Relaxed structures: R-3c Cr2O3(0001) on R-3c Al2O3(0001)

1 cell of Cr2O3(0001) on 1 of Al2O3(0001), with [11-20] along [1-210]; the film is strained by −3.9% and −3.9% in the plane and +2.9% along its normal. The learned potential PET-MAD placed the film on the substrate, for up to three pairs of terminations. DFT then relaxed up to 6 Å on each side of the interface, with the rest of the substrate held and the rest of the film rigid, and the same atoms of each slab alone.

The interface (16 Al, 16 Cr and 48 O atoms), relaxed in r2SCAN+rVV10:
80
Lattice="4.7491 0 0 -2.3745 4.1128 0 0 0 48" pbc="T T F"
Al 0.001 2.742 6.94
O 3.249 0.062 7.133
O 0.804 1.268 7.133
O 3.071 2.781 7.132
Al 2.375 1.37 8.016
Al 0 0 8.279
O 1.637 0.089 9.28
O 3.853 1.371 9.281
O 1.634 2.649 9.279
Al 0 2.741 10.154
Al 2.374 1.371 10.611
O 0.727 1.482 11.457
O -1.454 2.742 11.457
O 0.727 4.001 11.457
Al 0 0 12.295
Al 0 2.742 12.777
O 1.454 0 13.616
O -0.727 1.26 13.616
O 1.647 2.853 13.616
Al 2.374 1.371 14.454
Al 0 0 14.936
O 3.102 0.111 15.774
O 0.92 1.371 15.774
O 3.102 2.631 15.774
Al 0 2.742 16.612
Al 2.374 1.371 17.095
O -0.727 1.482 17.933
O 1.454 2.742 17.933
O -0.727 4.001 17.933
Al 0 0 18.77
Al 0 2.742 19.258
O 3.294 0.004 20.091
O 0.731 1.259 20.091
O 3.099 2.851 20.091
Al 2.375 1.371 20.934
Al 0 0.001 21.41
O 1.642 0.078 22.242
O 3.862 1.385 22.242
O 1.62 2.653 22.242
Al 0 2.743 23.146
Cr 2.375 1.372 23.584
O 0.698 1.484 24.478
O -1.439 2.769 24.478
O 0.742 3.977 24.478
Cr 0 0.001 25.515
Cr 0 2.743 25.844
O 1.484 0.009 26.849
O 4 1.283 26.849
O 1.64 2.825 26.849
Cr 2.375 1.372 27.876
Cr 0 0.001 28.187
O 3.116 0.092 29.21
O 0.895 1.37 29.21
O 3.114 2.655 29.209
Cr 0.001 2.743 30.217
Cr 2.375 1.372 30.538
O -0.738 1.461 31.545
O 1.48 2.745 31.545
O -0.74 4.024 31.545
Cr 0 0.001 32.556
Cr 0 2.743 32.872
O 0.739 1.284 33.882
O -1.633 2.833 33.882
O 0.895 4.112 33.882
Cr 2.375 1.372 34.89
Cr 0.001 0.001 35.211
O 1.636 0.09 36.218
O 3.854 1.374 36.218
O 1.634 2.653 36.218
Cr 0 2.743 37.131
Cr 2.375 1.372 37.641
O -1.477 2.756 38.549
O 0.75 4.018 38.55
O 0.73 1.458 38.55
Cr 0 0.002 39.595
Cr -0.001 2.745 39.898
O -0.649 1.316 40.894
O 1.562 2.897 40.893
O -0.913 4.022 40.892
Cr 2.375 1.374 41.145

The strained slab of R-3c Cr2O3(0001) alone (16 Cr and 24 O atoms), relaxed in r2SCAN+rVV10:
40
Lattice="4.7491 0 0 -2.3745 4.1128 0 0 0 30.24" pbc="T T F"
Cr 2.375 1.372 6.339
O 0.697 1.411 6.902
O -1.502 2.806 6.902
O 0.806 4.013 6.902
Cr 0 0.001 7.987
Cr 0 2.743 8.16
O -0.743 1.313 9.262
O 1.61 2.816 9.263
O -0.867 4.103 9.262
Cr 2.375 1.373 10.284
Cr 0 0.002 10.592
O 3.116 0.093 11.616
O 0.895 1.372 11.616
O 3.114 2.656 11.616
Cr 0.001 2.745 12.624
Cr 2.375 1.374 12.945
O -0.738 1.462 13.951
O 1.48 2.746 13.951
O -0.74 4.025 13.952
Cr 0 0.003 14.962
Cr 0 2.745 15.279
O 3.27 0.001 16.289
O 0.739 1.285 16.288
O -1.633 2.835 16.289
Cr 2.375 1.374 17.296
Cr 0.001 0.003 17.617
O 1.636 0.091 18.624
O 3.855 1.375 18.624
O 1.634 2.654 18.625
Cr 0 2.744 19.537
Cr 2.375 1.374 20.047
O 0.73 1.46 20.957
O -1.477 2.757 20.956
O 0.75 4.019 20.956
Cr 0 0.003 22.001
Cr -0.001 2.746 22.304
O -0.649 1.317 23.301
O 1.562 2.898 23.299
O -0.913 4.023 23.299
Cr 2.375 1.376 23.552
